Relaxed crystal structures

PSe (P21/c), relaxed in r2SCAN+rVV10:
{"group": "P2_1/c", "cell": {"a": 11.145, "b": 7.328, "c": 11.443, "beta": 115.52}, "sites": [["P", "4e", 0.17, 0.1941, 0.2413], ["P", "4e", 0.1747, 0.6295, 0.3061], ["P", "4e", 0.2648, 0.0062, 0.1565], ["P", "4e", 0.3271, 0.6922, 0.9467], ["Se", "4e", 0.1059, 0.7141, 0.6149], ["Se", "4e", 0.1945, 0.0521, 0.428], ["Se", "4e", 0.3274, 0.0801, 0.8069], ["Se", "4e", 0.4393, 0.6078, 0.8308]]}

Ga5P3Se3 (Pmm2), relaxed in r2SCAN+rVV10:
{"group": "Pmm2", "cell": {"a": 3.844, "b": 11.525, "c": 5.48}, "sites": [["Ga", "2g", 0, 0.3361, 0], ["Ga", "2h", 0.5, 0.1627, 0.4887], ["Ga", "1d", 0.5, 0.5, 0.497], ["P", "2h", 0.5, 0.3329, 0.2484], ["P", "1b", 0, 0.5, 0.7458], ["Se", "1c", 0.5, 0, 0.2332], ["Se", "2g", 0, 0.1569, 0.7681]]}

Be3P2Se2 (I41/amd), relaxed in r2SCAN+rVV10:
{"group": "I4_1/amd", "origin": 1, "cell": {"a": 3.605, "c": 35.453}, "sites": [["Be", "4a", 0, 0, 0], ["Be", "8e", 0, 0, 0.4266], ["P", "8e", 0, 0, 0.1445], ["Se", "8e", 0, 0, 0.2865]]}

BeP2 (I41/amd), relaxed in r2SCAN+rVV10:
{"group": "I4_1/amd", "origin": 1, "cell": {"a": 3.543, "c": 14.886}, "sites": [["Be", "4a", 0, 0, 0], ["P", "8e", 0, 0, 0.3282]]}

IrPSe (Pca21), relaxed in r2SCAN+rVV10:
{"group": "Pca2_1", "cell": {"a": 5.811, "b": 5.854, "c": 5.791}, "sites": [["Ir", "4a", 0.0152, 0.2315, 0], ["P", "4a", 0.1165, 0.1259, 0.3774], ["Se", "4a", 0.1137, 0.6402, 0.1062]]}

CuP2Se (C2/m), relaxed in r2SCAN:
{"group": "C2/m", "cell": {"a": 10.78, "b": 3.51, "c": 8.968, "beta": 114.56}, "sites": [["Cu", "4i", 0.9034, 0, 0.2366], ["P", "4i", 0.1069, 0, 0.0203], ["P", "4i", 0.6862, 0, 0.1977], ["Se", "4i", 0.5715, 0, 0.3604]]}

NiPSe (Pbcn), relaxed in r2SCAN+rVV10:
{"group": "Pbcn", "cell": {"a": 13.069, "b": 5.579, "c": 5.625}, "sites": [["Ni", "8d", 0.1139, 0.2603, 0.1427], ["P", "8d", 0.4171, 0.1144, 0.2841], ["Se", "8d", 0.344, 0.3765, 0.0174]]}

Ga2PSe (P-3m1), relaxed in r2SCAN+rVV10:
{"group": "P-3m1", "cell": {"a": 3.813, "c": 14.256}, "sites": [["Ga", "2c", 0, 0, 0.0858], ["Ga", "2d", "1/3", "2/3", 0.3069], ["P", "2d", "1/3", "2/3", 0.1462], ["Se", "2d", "1/3", "2/3", 0.6153]]}

Ga2PSe (P63/mmc), relaxed in r2SCAN+rVV10:
{"group": "P6_3/mmc", "cell": {"a": 3.798, "c": 28.69}, "sites": [["Ga", "4f", "1/3", "2/3", 0.7073], ["Ga", "4f", "1/3", "2/3", 0.0968], ["P", "4f", "1/3", "2/3", 0.1769], ["Se", "4f", "1/3", "2/3", 0.5576]]}

Al2PSe (P-3m1), relaxed in r2SCAN+rVV10:
{"group": "P-3m1", "cell": {"a": 3.82, "c": 14.489}, "sites": [["Al", "2c", 0, 0, 0.0895], ["Al", "2d", "1/3", "2/3", 0.3096], ["P", "2d", "1/3", "2/3", 0.1515], ["Se", "2d", "1/3", "2/3", 0.6159]]}

Ga2PSe (P42/m), relaxed in r2SCAN+rVV10:
{"group": "P4_2/m", "cell": {"a": 10.033, "c": 3.796}, "sites": [["Ga", "4j", 0.5363, 0.113, 0], ["Ga", "4j", 0.0772, 0.7667, 0], ["P", "4j", 0.7645, 0.0616, 0], ["Se", "4j", 0.7694, 0.4339, 0]]}

Ga5P3Se3 (Pmc21), relaxed in r2SCAN+rVV10:
{"group": "Pmc2_1", "cell": {"a": 11.506, "b": 6.675, "c": 6.339}, "sites": [["Ga", "4c", 0.1634, 0.6699, 0], ["Ga", "4c", 0.3364, 0.1647, 0.0048], ["Ga", "2b", 0.5, 0.6669, 0.0035], ["P", "4c", 0.333, 0.1672, 0.3781], ["P", "2b", 0.5, 0.665, 0.3766], ["Se", "2a", 0, 0.165, 0.3622], ["Se", "4c", 0.1574, 0.6796, 0.387]]}

Ga5P3Se3 (Pc), relaxed in r2SCAN+rVV10:
{"group": "Pc", "cell": {"a": 6.669, "b": 11.575, "c": 6.661, "beta": 109.25}, "sites": [["Ga", "2a", 0.0039, 0.2485, -0.0078], ["Ga", "2a", 0, 0.4187, 0.5], ["Ga", "2a", 0.4733, 0.088, -0.0069], ["Ga", "2a", 0.4986, 0.2514, 0.5034], ["Ga", "2a", 0.5004, 0.4169, -0.002], ["P", "2a", 0.1262, 0.4176, 0.8738], ["P", "2a", 0.6265, 0.2494, 0.8781], ["P", "2a", 0.6251, 0.4157, 0.3737], ["Se", "2a", 0.1042, 0.0789, 0.8583], ["Se", "2a", 0.113, 0.2386, 0.3822], ["Se", "2a", 0.6391, 0.0805, 0.3826]]}
